Relaxed point defects in InSiAs (Imm2)

Each is one defect in a periodic cell, named by the atoms that it adds and removes. Nearby atoms may have rearranged, and its site needn't be the most stable one. Unless it was free, the lattice is the bulk crystal's, which may come from another functional.

As in place of one Si atom (As17In16Si15, charge -2, atomic moments summing to 0.3 μB), loosely relaxed in r2SCAN+rVV10:
48
Lattice="8.1587 0 -5.9422 -8.1587 0 -5.9422 0 12.4255 0" pbc="T T T"
In 0.098 1.486 -11.47
As 0.016 8.18 -10.675
As -0.011 4.168 -10.642
As -0.077 11.277 -9.563
Si 2.011 0.039 -8.991
In -1.989 4.289 -8.942
In 1.972 4.29 -8.946
In -1.966 8.186 -8.917
In 1.981 8.202 -8.887
Si -2.12 12.382 -8.885
As -2.01 1.961 -7.613
As 2.021 1.976 -7.608
As -2.159 10.435 -7.464
As 2.131 10.507 -7.525
Si -6.117 6.194 -7.241
Si -2.02 6.225 -7.23
Si 2.025 6.221 -7.231
Si 6.13 6.199 -7.241
In -4.131 1.968 -6.043
In 4.149 1.971 -6.045
Si -4.08 6.216 -5.973
Si 4.087 6.214 -5.976
In 0.014 1.959 -5.914
Si 0.002 6.212 -5.948
In 0.007 10.469 -5.95
In -4.157 10.478 -5.794
In 4.139 10.465 -5.847
As -4.1 4.257 -4.636
As -0.013 4.274 -4.604
As 4.095 4.256 -4.641
As -4.112 8.133 -4.578
As 4.11 8.135 -4.589
As 0.006 8.169 -4.604
Si -4.111 0.102 -4.265
Si 4.109 0.08 -4.292
Si 0.008 12.407 -4.27
Si -2.056 0.078 -3.059
Si 2.078 0.071 -3.067
In -2.074 4.214 -2.96
In 2.059 4.233 -2.983
In -2.043 8.165 -2.954
In 2.052 8.165 -2.948
As 1.936 1.95 -1.668
As -2.102 10.531 -1.726
As 2.11 10.535 -1.715
As -1.88 1.939 -1.624
In -0.004 10.581 -0.199
Si 0.007 6.171 -0.011

As in place of one Si atom (As33In32Si31, charge +1), relaxed in r2SCAN+rVV10:
96
Lattice="8.1587 0 -11.8843 8.1587 0 11.8843 8.1587 -12.4255 0" pbc="T T T"
As 16.318 -12.424 -10.247
In 14.26 -8.154 -8.92
In 10.216 -4.267 -8.918
As 14.29 -10.468 -7.613
As 10.187 -1.953 -7.613
Si 10.199 -6.214 -7.23
Si 14.278 -6.208 -7.231
In 12.234 -10.471 -5.955
Si 12.239 -6.21 -5.974
In 12.244 -1.951 -5.956
In 16.318 -10.47 -5.936
In 8.159 -1.952 -5.936
As 12.246 -8.166 -4.639
As 16.317 -8.163 -4.635
As 8.159 -4.26 -4.636
As 12.231 -4.254 -4.638
Si 12.246 -12.424 -4.27
Si 16.318 -12.424 -4.257
Si 20.389 -12.424 -4.27
Si 14.278 -12.423 -3.001
Si 18.358 -12.423 -3.001
In 10.204 -8.16 -2.989
In 14.28 -8.164 -2.979
In 18.355 -8.164 -2.979
In 6.122 -4.257 -2.979
In 10.196 -4.257 -2.979
In 14.274 -4.261 -2.988
As 10.229 -10.478 -1.672
As 14.283 -10.469 -1.665
As 18.352 -10.469 -1.665
As 6.123 -1.952 -1.666
As 10.193 -1.952 -1.666
As 14.247 -1.943 -1.672
Si 6.117 -6.215 -1.297
Si 10.201 -6.214 -1.297
Si 14.278 -6.207 -1.297
Si 18.357 -6.207 -1.297
In 8.159 -10.373 -0.095
In 16.317 -2.049 -0.094
In 12.256 -10.457 -0.003
In 16.318 -10.464 -0.005
In 20.379 -10.457 -0.003
Si 8.159 -6.216 -0.045
Si 12.24 -6.211 -0.041
Si 16.318 -6.204 -0.042
In 4.098 -1.965 -0.002
In 8.158 -1.957 -0.007
In 12.22 -1.966 -0.003
As 8.159 -8.159 1.328
As 12.244 -8.157 1.305
As 16.318 -8.152 1.305
As 20.392 -8.157 1.305
As 4.084 -4.265 1.307
As 8.159 -4.269 1.305
As 12.234 -4.265 1.307
As 16.317 -4.262 1.331
Si 12.252 -12.423 1.663
Si 16.318 -12.424 1.674
Si 20.384 -12.424 1.662
Si 14.284 -12.424 2.947
Si 18.352 -12.424 2.947
Si 10.245 -12.423 2.964
Si 22.391 -12.423 2.964
In 10.217 -8.154 2.964
In 14.282 -8.163 2.963
In 18.353 -8.163 2.963
In 6.124 -4.259 2.964
In 10.194 -4.259 2.964
In 14.261 -4.267 2.967
As 10.188 -10.467 4.271
As 14.28 -10.468 4.276
As 18.357 -10.468 4.276
As 6.121 -1.953 4.276
As 10.196 -1.953 4.276
As 14.289 -1.953 4.272
Si 10.199 -6.209 4.654
Si 14.277 -6.215 4.655
In 12.243 -10.471 5.929
In 16.318 -10.465 5.933
Si 8.159 -6.212 5.909
Si 12.238 -6.211 5.911
Si 16.318 -6.212 5.909
In 8.159 -1.957 5.934
In 12.233 -1.951 5.929
As 12.231 -8.167 7.246
As 16.317 -8.165 7.249
As 8.159 -4.258 7.249
As 12.246 -4.255 7.246
Si 16.318 -12.424 7.614
Si 14.277 -12.423 8.864
Si 18.358 -12.423 8.864
In 14.273 -8.161 8.895
In 10.203 -4.261 8.896
As 14.248 -10.478 10.213
As 10.229 -1.943 10.213
Si 12.237 -6.21 11.843

In in place of one Si atom (As32In33Si31, charge -1), relaxed in r2SCAN+rVV10:
96
Lattice="8.1587 0 -11.8843 8.1587 0 11.8843 8.1587 -12.4255 0" pbc="T T T"
Si 8.158 -0.002 -10.198
In 14.215 -8.173 -8.948
In 10.197 -4.261 -8.927
As 14.291 -10.472 -7.599
As 10.201 -1.961 -7.597
Si 14.083 -6.213 -7.321
Si 10.16 -6.213 -7.236
Si 12.167 -6.213 -5.989
In 12.249 -10.462 -5.944
In 16.317 -10.528 -5.914
In 8.158 -1.999 -5.948
In 12.248 -1.964 -5.944
As 12.24 -8.159 -4.632
As 8.158 -4.282 -4.623
As 12.24 -4.268 -4.633
As 16.317 -8.323 -4.537
Si 8.158 -0.068 -4.262
Si 4.079 0 -4.265
Si 12.238 0 -4.265
In 10.207 -8.163 -2.976
In 14.283 -8.21 -2.957
In 18.352 -8.209 -2.957
In 6.109 -4.263 -2.976
In 10.207 -4.262 -2.976
In 14.282 -4.217 -2.957
Si 6.121 -0.026 -3.005
Si 10.196 -0.026 -3.004
As 10.195 -10.459 -1.65
As 14.264 -10.519 -1.648
As 18.37 -10.518 -1.648
As 6.121 -1.966 -1.65
As 10.196 -1.966 -1.649
As 14.264 -1.908 -1.648
Si 6.121 -6.213 -1.287
Si 10.195 -6.213 -1.287
Si 14.282 -6.213 -1.319
Si 18.352 -6.213 -1.319
Si 12.253 -6.213 -0.058
In 8.158 -10.458 0.013
In 12.236 -10.5 -0.003
In 16.317 -10.479 -0.011
In 20.397 -10.501 -0.003
Si 8.158 -6.213 -0.02
Si 16.317 -6.213 -0.046
In 8.158 -1.967 0.013
In 4.08 -1.926 -0.003
In 12.237 -1.925 -0.002
In 16.317 -1.947 -0.011
As 8.158 -8.156 1.34
As 12.274 -8.18 1.261
As 16.317 -8.168 1.297
As 20.36 -8.181 1.261
As 8.158 -4.27 1.34
As 16.317 -4.258 1.297
As 4.043 -4.245 1.262
As 12.274 -4.245 1.261
Si 16.317 -12.424 1.686
Si 4.079 0 1.708
Si 12.238 0 1.709
In 10.26 -8.173 2.936
In 6.057 -4.253 2.937
In 10.26 -4.253 2.937
Si 14.281 -12.423 2.954
Si 18.353 -12.423 2.954
In 14.279 -8.164 2.957
In 18.355 -8.165 2.957
In 14.279 -4.261 2.957
Si 2.036 -0.003 2.954
Si 14.281 -0.002 2.954
As 10.184 -10.472 4.285
As 14.274 -10.465 4.287
As 18.36 -10.465 4.287
As 6.132 -1.954 4.286
As 10.185 -1.954 4.285
As 14.274 -1.96 4.287
Si 10.392 -6.213 4.563
Si 14.315 -6.213 4.649
In 8.158 -6.213 5.827
In 12.227 -10.462 5.94
In 16.317 -10.427 5.936
Si 12.309 -6.212 5.895
Si 16.317 -6.213 5.903
In 12.227 -1.963 5.94
In 8.159 -1.898 5.97
As 12.235 -8.158 7.252
As 16.317 -8.144 7.261
As 12.235 -4.267 7.252
As 8.158 -4.104 7.347
Si 16.317 -12.358 7.622
Si 14.28 -12.4 8.88
Si 18.354 -12.399 8.88
In 14.268 -8.163 8.908
In 10.192 -4.216 8.927
As 14.28 -10.46 10.235
As 10.211 -1.907 10.236
Si 12.223 -6.213 11.826

Si in place of one As atom (As31In32Si33, charge -1), relaxed in r2SCAN+rVV10:
96
Lattice="8.1587 0 -11.8843 8.1587 0 11.8843 8.1587 -12.4255 0" pbc="T T T"
Si 16.317 -12.403 -10.221
In 14.366 -8.158 -8.972
In 10.2 -4.255 -8.921
As 14.268 -10.458 -7.609
As 10.195 -1.947 -7.608
Si 10.197 -6.209 -7.229
Si 14.268 -6.239 -7.237
In 16.317 -10.465 -5.966
Si 12.241 -6.206 -5.973
In 12.237 -1.948 -5.955
In 12.244 -10.465 -5.947
In 8.158 -1.952 -5.948
As 12.229 -8.158 -4.627
As 16.317 -8.161 -4.635
As 8.158 -4.253 -4.623
As 12.238 -4.25 -4.635
Si 12.236 -12.422 -4.265
Si 16.317 -12.414 -4.267
Si 20.399 -12.423 -4.265
Si 14.276 -12.418 -3.007
Si 18.359 -12.418 -3.007
In 10.197 -8.176 -2.956
In 14.278 -8.165 -2.98
In 18.356 -8.165 -2.98
In 6.108 -4.253 -2.972
In 10.208 -4.253 -2.973
In 14.278 -4.254 -2.977
As 10.176 -10.488 -1.654
As 14.271 -10.469 -1.659
As 18.364 -10.469 -1.659
As 14.28 -1.951 -1.66
As 6.12 -1.94 -1.661
As 10.197 -1.94 -1.661
Si 6.125 -6.202 -1.29
Si 10.193 -6.202 -1.29
Si 14.277 -6.21 -1.293
Si 18.358 -6.21 -1.292
In 16.317 -10.457 -0.009
In 12.222 -10.446 -0.004
In 20.413 -10.446 -0.005
Si 8.159 -6.228 -0.017
Si 12.237 -6.216 -0.033
Si 16.318 -6.212 -0.034
In 4.078 -1.951 -0.001
In 12.238 -1.951 -0.001
In 8.158 -1.943 0.001
In 16.317 -1.939 0.003
In 8.159 -10.368 0.051
As 12.234 -8.153 1.327
As 16.317 -8.158 1.315
As 20.4 -8.153 1.327
Si 8.158 -8.139 1.291
As 4.084 -4.26 1.31
As 12.232 -4.26 1.31
As 16.317 -4.259 1.306
As 8.158 -4.245 1.297
Si 12.234 -12.413 1.678
Si 16.317 -12.408 1.679
Si 20.4 -12.413 1.677
Si 10.191 -12.414 2.939
Si 14.276 -12.418 2.938
Si 18.359 -12.418 2.938
Si 22.445 -12.414 2.938
In 10.11 -8.157 2.913
In 14.272 -8.161 2.963
In 18.362 -8.161 2.963
In 6.132 -4.275 2.969
In 10.185 -4.275 2.968
In 14.275 -4.255 2.963
As 10.207 -10.458 4.275
As 14.277 -10.468 4.285
As 18.357 -10.468 4.285
As 6.117 -1.951 4.273
As 10.2 -1.951 4.273
As 14.28 -1.947 4.275
Si 10.207 -6.238 4.647
Si 14.278 -6.209 4.655
In 12.231 -10.465 5.938
In 16.317 -10.463 5.942
Si 8.159 -6.21 5.899
Si 12.235 -6.206 5.911
Si 16.317 -6.205 5.916
In 8.159 -1.953 5.931
In 12.239 -1.948 5.929
As 8.159 -4.259 7.249
As 12.237 -4.25 7.249
As 12.246 -8.158 7.257
As 16.317 -8.157 7.259
Si 8.159 -0.002 7.621
Si 14.276 -12.424 8.882
Si 18.36 -12.424 8.881
In 14.278 -8.176 8.929
In 10.198 -4.254 8.907
As 14.301 -10.488 10.231
As 10.195 -1.951 10.224
Si 12.24 -6.216 11.851
